Relaxed structures from a DFT study of SiClOC(CH3)(CHC(CH3)(O)) adsorbed on Co/Si-terminated CoSi2(110)

They can include metastable forms and reference structures, such as a clean host or a free molecule. Learned potentials proposed many of the starting structures, and made any amorphous part.

A slab (C5ClCo30H7O2Si61), relaxed in rev-vdW-DF2 with the first 54 atoms held:
106
Lattice="11.3475 0 0 -3.7825 10.6985 0 0 0 25" pbc="T T F"
Co 0 0 6
Si 6.935 0.446 6
Si 9.456 1.337 6
Co 5.043 1.783 6
Si 0.63 2.229 6
Si 3.152 3.12 6
Co -1.261 3.566 6
Si 5.674 4.012 6
Si 8.195 4.904 6
Co 3.783 5.349 6
Si -0.63 5.795 6
Si 1.891 6.687 6
Co -2.522 7.132 6
Si 4.413 7.578 6
Si 6.935 8.47 6
Co 2.522 8.915 6
Si -1.891 9.361 6
Si 0.63 10.253 6
Si 1.261 0.446 7.891
Co 8.195 0.892 7.891
Si 3.783 1.337 7.891
Si 6.304 2.229 7.891
Co 1.891 2.675 7.891
Si 8.826 3.12 7.891
Si 0 4.012 7.891
Co 6.935 4.458 7.891
Si 2.522 4.904 7.891
Si 5.043 5.795 7.891
Co 0.63 6.241 7.891
Si 7.565 6.687 7.891
Si -1.261 7.578 7.891
Co 5.674 8.024 7.891
Si 1.261 8.47 7.891
Si 3.782 9.361 7.891
Co -0.63 9.807 7.891
Si 6.304 10.253 7.891
Co 0 0 9.783
Si 6.935 0.446 9.783
Si 9.456 1.337 9.783
Co 5.043 1.783 9.783
Si 0.63 2.229 9.783
Si 3.152 3.12 9.783
Co -1.261 3.566 9.783
Si 5.674 4.012 9.783
Si 8.195 4.904 9.783
Co 3.783 5.349 9.783
Si -0.63 5.795 9.783
Si 1.891 6.687 9.783
Co -2.522 7.132 9.783
Si 4.413 7.578 9.783
Si 6.935 8.47 9.783
Co 2.522 8.915 9.783
Si -1.891 9.361 9.783
Si 0.63 10.253 9.783
Co 8.187 0.915 11.644
Co 1.871 2.66 11.613
Co 6.972 4.455 11.588
Si -1.252 7.613 11.647
Si 1.237 8.477 11.646
Co -0.619 9.833 11.639
Si 1.247 0.43 11.664
Si 3.788 1.366 11.686
Si 6.29 2.242 11.69
Si 8.852 3.124 11.702
Si 0.011 3.987 11.663
Si 5.052 5.731 11.745
Si 7.567 6.678 11.678
Si 3.776 9.408 11.657
Si 6.281 10.261 11.668
Si 2.586 4.856 11.778
Co 0.684 6.224 11.753
Co 5.607 7.992 11.767
Si -0.757 5.805 13.414
Si 7.04 8.529 13.418
Co 2.484 8.951 13.446
Co 11.333 0.017 13.53
Si 6.874 0.493 13.54
Si 9.446 1.356 13.544
Co -2.506 7.161 13.517
Si 4.282 7.481 13.545
Si -1.881 9.378 13.52
Si 0.642 10.349 13.533
Co 5.003 1.912 13.582
Si 0.699 2.184 13.575
Si 2.981 2.985 13.598
Co -1.206 3.614 13.594
Si 5.93 4.013 13.569
Si 8.197 4.894 13.584
Si 1.955 6.651 13.616
Co 3.928 5.062 13.711
O 4.733 7.376 15.2
Si 0.059 3.855 15.347
C 1.927 6.09 15.529
C 4.559 6.046 15.599
C 3.292 5.435 15.67
O 0.963 5.1 15.912
H 6.667 5.778 16.002
H 3.265 4.514 16.261
H 0.717 7.71 16.305
H 2.473 8.053 16.283
C 5.692 5.578 16.466
C 1.716 7.276 16.465
H 5.614 4.507 16.7
Cl -0.294 2.804 17.099
H 5.646 6.15 17.41
H 1.797 6.937 17.511

A slab (C5ClCo30H7O2Si61), relaxed in rev-vdW-DF2 with the first 54 atoms held:
106
Lattice="11.3475 0 0 -3.7825 10.6985 0 0 0 25" pbc="T T F"
Co 0 0 6
Si 6.935 0.446 6
Si 9.456 1.337 6
Co 5.043 1.783 6
Si 0.63 2.229 6
Si 3.152 3.12 6
Co -1.261 3.566 6
Si 5.674 4.012 6
Si 8.195 4.904 6
Co 3.783 5.349 6
Si -0.63 5.795 6
Si 1.891 6.687 6
Co -2.522 7.132 6
Si 4.413 7.578 6
Si 6.935 8.47 6
Co 2.522 8.915 6
Si -1.891 9.361 6
Si 0.63 10.253 6
Si 1.261 0.446 7.891
Co 8.195 0.892 7.891
Si 3.783 1.337 7.891
Si 6.304 2.229 7.891
Co 1.891 2.675 7.891
Si 8.826 3.12 7.891
Si 0 4.012 7.891
Co 6.935 4.458 7.891
Si 2.522 4.904 7.891
Si 5.043 5.795 7.891
Co 0.63 6.241 7.891
Si 7.565 6.687 7.891
Si -1.261 7.578 7.891
Co 5.674 8.024 7.891
Si 1.261 8.47 7.891
Si 3.782 9.361 7.891
Co -0.63 9.807 7.891
Si 6.304 10.253 7.891
Co 0 0 9.783
Si 6.935 0.446 9.783
Si 9.456 1.337 9.783
Co 5.043 1.783 9.783
Si 0.63 2.229 9.783
Si 3.152 3.12 9.783
Co -1.261 3.566 9.783
Si 5.674 4.012 9.783
Si 8.195 4.904 9.783
Co 3.783 5.349 9.783
Si -0.63 5.795 9.783
Si 1.891 6.687 9.783
Co -2.522 7.132 9.783
Si 4.413 7.578 9.783
Si 6.935 8.47 9.783
Co 2.522 8.915 9.783
Si -1.891 9.361 9.783
Si 0.63 10.253 9.783
Si 1.11 8.444 11.399
Si 1.296 0.478 11.621
Co 6.925 4.419 11.597
Si 3.804 1.333 11.699
Si 6.309 2.208 11.689
Co 1.907 2.689 11.68
Si 8.821 3.099 11.717
Si 0.016 4.049 11.668
Si 2.544 4.915 11.704
Si 5.051 5.791 11.678
Co 0.664 6.271 11.665
Si 7.569 6.638 11.695
Si -1.293 7.553 11.694
Si 3.746 9.317 11.668
Co -0.656 9.801 11.69
Si 6.334 10.258 11.727
Co 8.189 0.852 11.765
Co 5.675 8.012 11.753
Co 2.051 8.702 13.274
Co 0.192 0.075 13.469
Si 6.84 0.08 13.548
Si 3.258 3.095 13.506
Co -1.275 3.761 13.527
Co 3.838 5.315 13.546
Si 7.076 8.492 13.488
Si 9.579 1.399 13.558
Co 5.148 1.734 13.639
Si 0.561 2.35 13.558
Si 5.724 4.047 13.552
Si 8.033 4.848 13.586
Co -2.435 6.97 13.561
Si 4.18 7.708 13.555
Si -1.863 9.218 13.64
Si -0.413 5.877 13.656
Si 1.932 6.487 13.749
Si 0.524 10.342 13.659
O 6.286 8.89 14.924
C 4.84 8.848 15.063
C 4.172 10.292 15.091
C 8.822 0.861 15.323
Si 6.372 2.318 15.323
O 7.909 1.918 15.748
H 3.471 10.259 15.948
H 10.625 0.034 16.221
C 9.861 0.791 16.433
H 5.014 7.127 16.379
C 4.561 8.131 16.383
H 3.477 8.02 16.54
H 10.349 1.77 16.55
Cl 5.654 3.151 17.079
H 4.983 8.7 17.228
H 9.364 0.54 17.385

A slab (C5ClCo30H7O2Si61), relaxed in rev-vdW-DF2 with the first 54 atoms held:
106
Lattice="11.3475 0 0 -3.7825 10.6985 0 0 0 25" pbc="T T F"
Co 0 0 6
Si 6.935 0.446 6
Si 9.456 1.337 6
Co 5.043 1.783 6
Si 0.63 2.229 6
Si 3.152 3.12 6
Co -1.261 3.566 6
Si 5.674 4.012 6
Si 8.195 4.904 6
Co 3.783 5.349 6
Si -0.63 5.795 6
Si 1.891 6.687 6
Co -2.522 7.132 6
Si 4.413 7.578 6
Si 6.935 8.47 6
Co 2.522 8.915 6
Si -1.891 9.361 6
Si 0.63 10.253 6
Si 1.261 0.446 7.891
Co 8.195 0.892 7.891
Si 3.783 1.337 7.891
Si 6.304 2.229 7.891
Co 1.891 2.675 7.891
Si 8.826 3.12 7.891
Si 0 4.012 7.891
Co 6.935 4.458 7.891
Si 2.522 4.904 7.891
Si 5.043 5.795 7.891
Co 0.63 6.241 7.891
Si 7.565 6.687 7.891
Si -1.261 7.578 7.891
Co 5.674 8.024 7.891
Si 1.261 8.47 7.891
Si 3.782 9.361 7.891
Co -0.63 9.807 7.891
Si 6.304 10.253 7.891
Co 0 0 9.783
Si 6.935 0.446 9.783
Si 9.456 1.337 9.783
Co 5.043 1.783 9.783
Si 0.63 2.229 9.783
Si 3.152 3.12 9.783
Co -1.261 3.566 9.783
Si 5.674 4.012 9.783
Si 8.195 4.904 9.783
Co 3.783 5.349 9.783
Si -0.63 5.795 9.783
Si 1.891 6.687 9.783
Co -2.522 7.132 9.783
Si 4.413 7.578 9.783
Si 6.935 8.47 9.783
Co 2.522 8.915 9.783
Si -1.891 9.361 9.783
Si 0.63 10.253 9.783
Co 1.861 2.671 11.59
Co 6.966 4.467 11.611
Co 0.654 6.241 11.62
Si 3.81 9.36 11.645
Si 6.257 10.24 11.622
Si 1.229 0.462 11.675
Co 8.161 0.905 11.665
Si 3.758 1.366 11.708
Si 6.283 2.259 11.696
Si 8.843 3.135 11.71
Si -0.021 3.995 11.69
Si 2.543 4.872 11.703
Si 5.054 5.742 11.693
Si -1.256 7.589 11.712
Co 5.701 7.985 11.677
Si 1.282 8.472 11.705
Co -0.62 9.823 11.743
Si 7.646 6.684 11.752
Si -0.516 5.787 13.434
Co 11.187 0.016 13.471
Co 4.994 1.978 13.548
Si 0.598 2.213 13.531
Si 1.978 6.617 13.546
Si 4.406 7.418 13.537
Si 6.988 8.449 13.531
Co 2.647 8.893 13.49
Si -2.046 9.404 13.467
Si 6.847 0.51 13.602
Si 9.384 1.401 13.57
Si 2.915 3.001 13.623
Si 8.139 4.907 13.58
Co 3.845 5.148 13.576
Si 0.72 10.308 13.564
Co -1.271 3.631 13.665
Si 5.888 4.103 13.656
Co -2.408 7.057 13.738
O 0.136 9.822 15.077
C -1.235 9.385 15.22
H -0.207 7.487 15.384
C -1.24 7.859 15.368
Si -1.074 4.377 15.665
C -2.193 6.947 15.892
H 2.044 0.561 16.135
H 7.411 8.172 16.31
C -1.868 10.187 16.344
O -1.634 5.756 16.399
H -2.944 9.991 16.438
H 7.176 6.427 16.542
C 7.893 7.252 16.655
Cl -0.043 3.534 17.247
H -1.376 9.95 17.302
H 8.139 7.349 17.726

A slab (C5ClCo30H7O2Si61), relaxed in rev-vdW-DF2 with the first 54 atoms held:
106
Lattice="11.3475 0 0 -3.7825 10.6985 0 0 0 25" pbc="T T F"
Co 0 0 6
Si 6.935 0.446 6
Si 9.456 1.337 6
Co 5.043 1.783 6
Si 0.63 2.229 6
Si 3.152 3.12 6
Co -1.261 3.566 6
Si 5.674 4.012 6
Si 8.195 4.904 6
Co 3.783 5.349 6
Si -0.63 5.795 6
Si 1.891 6.687 6
Co -2.522 7.132 6
Si 4.413 7.578 6
Si 6.935 8.47 6
Co 2.522 8.915 6
Si -1.891 9.361 6
Si 0.63 10.253 6
Si 1.261 0.446 7.891
Co 8.195 0.892 7.891
Si 3.783 1.337 7.891
Si 6.304 2.229 7.891
Co 1.891 2.675 7.891
Si 8.826 3.12 7.891
Si 0 4.012 7.891
Co 6.935 4.458 7.891
Si 2.522 4.904 7.891
Si 5.043 5.795 7.891
Co 0.63 6.241 7.891
Si 7.565 6.687 7.891
Si -1.261 7.578 7.891
Co 5.674 8.024 7.891
Si 1.261 8.47 7.891
Si 3.782 9.361 7.891
Co -0.63 9.807 7.891
Si 6.304 10.253 7.891
Co 0 0 9.783
Si 6.935 0.446 9.783
Si 9.456 1.337 9.783
Co 5.043 1.783 9.783
Si 0.63 2.229 9.783
Si 3.152 3.12 9.783
Co -1.261 3.566 9.783
Si 5.674 4.012 9.783
Si 8.195 4.904 9.783
Co 3.783 5.349 9.783
Si -0.63 5.795 9.783
Si 1.891 6.687 9.783
Co -2.522 7.132 9.783
Si 4.413 7.578 9.783
Si 6.935 8.47 9.783
Co 2.522 8.915 9.783
Si -1.891 9.361 9.783
Si 0.63 10.253 9.783
Si 1.298 0.454 11.621
Co 1.858 2.689 11.596
Co 6.976 4.464 11.616
Co 0.648 6.22 11.639
Si 1.224 8.434 11.607
Co -0.599 9.819 11.636
Si 3.751 1.371 11.674
Si 6.289 2.278 11.696
Si 8.838 3.104 11.704
Si -0.022 4.013 11.696
Si 2.529 4.889 11.688
Si 5.066 5.755 11.689
Si 7.588 6.687 11.665
Si -1.238 7.582 11.667
Co 5.634 8.005 11.731
Si 6.296 10.262 11.701
Co 8.166 0.882 11.778
Si 3.723 9.36 11.753
Si 7.122 8.515 13.36
Si 6.715 0.495 13.529
Co 4.895 2.026 13.523
Si 8.171 4.95 13.54
Co 3.827 5.183 13.545
Co -2.444 7.13 13.53
Si 4.291 7.538 13.54
Co -3.614 10.687 13.464
Si 9.571 1.255 13.622
Si 0.608 2.249 13.576
Si 2.867 3.072 13.648
Co 10.075 3.57 13.601
Si 5.874 4.121 13.647
Si -0.564 5.792 13.573
Si 1.927 6.594 13.566
Co 2.349 8.88 13.571
Si -1.768 9.331 13.593
Si 0.577 10.414 13.581
O 4.743 8.448 14.926
C 7.503 0.05 15.238
C 3.557 9.219 15.193
C 8.832 0.787 15.439
Si 9.109 3.446 15.502
H 6.806 0.421 16.009
H 6.339 9.816 15.978
O 8.47 2.045 16.095
C 9.837 0.106 16.358
H 2.712 7.578 16.353
C 2.854 8.665 16.427
H 10.743 0.725 16.461
H 1.876 9.139 16.584
Cl 8.922 4.746 17.093
H 3.488 8.872 17.311
H 5.61 10.682 17.361

A slab (C5ClCo30H7O2Si61), relaxed in rev-vdW-DF2 with the first 54 atoms held:
106
Lattice="11.3475 0 0 -3.7825 10.6985 0 0 0 25" pbc="T T F"
Co 0 0 6
Si 6.935 0.446 6
Si 9.456 1.337 6
Co 5.043 1.783 6
Si 0.63 2.229 6
Si 3.152 3.12 6
Co -1.261 3.566 6
Si 5.674 4.012 6
Si 8.195 4.904 6
Co 3.783 5.349 6
Si -0.63 5.795 6
Si 1.891 6.687 6
Co -2.522 7.132 6
Si 4.413 7.578 6
Si 6.935 8.47 6
Co 2.522 8.915 6
Si -1.891 9.361 6
Si 0.63 10.253 6
Si 1.261 0.446 7.891
Co 8.195 0.892 7.891
Si 3.783 1.337 7.891
Si 6.304 2.229 7.891
Co 1.891 2.675 7.891
Si 8.826 3.12 7.891
Si 0 4.012 7.891
Co 6.935 4.458 7.891
Si 2.522 4.904 7.891
Si 5.043 5.795 7.891
Co 0.63 6.241 7.891
Si 7.565 6.687 7.891
Si -1.261 7.578 7.891
Co 5.674 8.024 7.891
Si 1.261 8.47 7.891
Si 3.782 9.361 7.891
Co -0.63 9.807 7.891
Si 6.304 10.253 7.891
Co 0 0 9.783
Si 6.935 0.446 9.783
Si 9.456 1.337 9.783
Co 5.043 1.783 9.783
Si 0.63 2.229 9.783
Si 3.152 3.12 9.783
Co -1.261 3.566 9.783
Si 5.674 4.012 9.783
Si 8.195 4.904 9.783
Co 3.783 5.349 9.783
Si -0.63 5.795 9.783
Si 1.891 6.687 9.783
Co -2.522 7.132 9.783
Si 4.413 7.578 9.783
Si 6.935 8.47 9.783
Co 2.522 8.915 9.783
Si -1.891 9.361 9.783
Si 0.63 10.253 9.783
Si 1.283 0.424 11.645
Co 6.907 4.45 11.589
Co 0.672 6.251 11.621
Co 5.684 8.008 11.63
Co -0.644 9.774 11.646
Si 6.273 10.208 11.61
Si 3.766 1.307 11.657
Si 6.279 2.247 11.688
Si -0.037 4.055 11.742
Si 2.55 4.925 11.708
Si 5.045 5.8 11.677
Si 7.58 6.663 11.694
Si -1.259 7.538 11.68
Si 1.274 8.496 11.665
Si 3.796 9.358 11.673
Co 8.237 0.93 11.776
Co 1.861 2.685 11.758
Si 8.829 3.181 11.752
Si 6.79 0.425 13.432
Si 0.489 2.123 13.445
Co 7.522 10.582 13.403
Co 4.981 1.796 13.529
Si 3.188 3.187 13.536
Co 2.528 8.932 13.534
Si -1.944 9.24 13.498
Si 0.602 10.264 13.535
Si 9.531 1.414 13.585
Si 5.674 4.026 13.608
Si 7.965 4.859 13.573
Co 3.837 5.402 13.585
Si -0.454 5.907 13.569
Si 1.837 6.762 13.571
Co 8.876 6.971 13.583
Si 4.446 7.633 13.569
Si 6.976 8.357 13.56
Co -1.352 3.828 13.706
O 2.025 3.509 15.122
O 9.295 1.604 15.276
C 0.812 2.646 15.285
Si 2.523 5.167 15.282
C 9.594 2.953 15.581
C -0.425 3.469 15.552
H 2.038 1.037 16.059
H 7.564 3.365 16.191
H -0.28 4.367 16.164
C 1.136 1.605 16.336
H 0.295 0.901 16.424
C 8.591 3.519 16.549
H 8.757 4.592 16.721
H 1.297 2.085 17.316
Cl 2.147 5.666 17.258
H 8.7 2.986 17.51
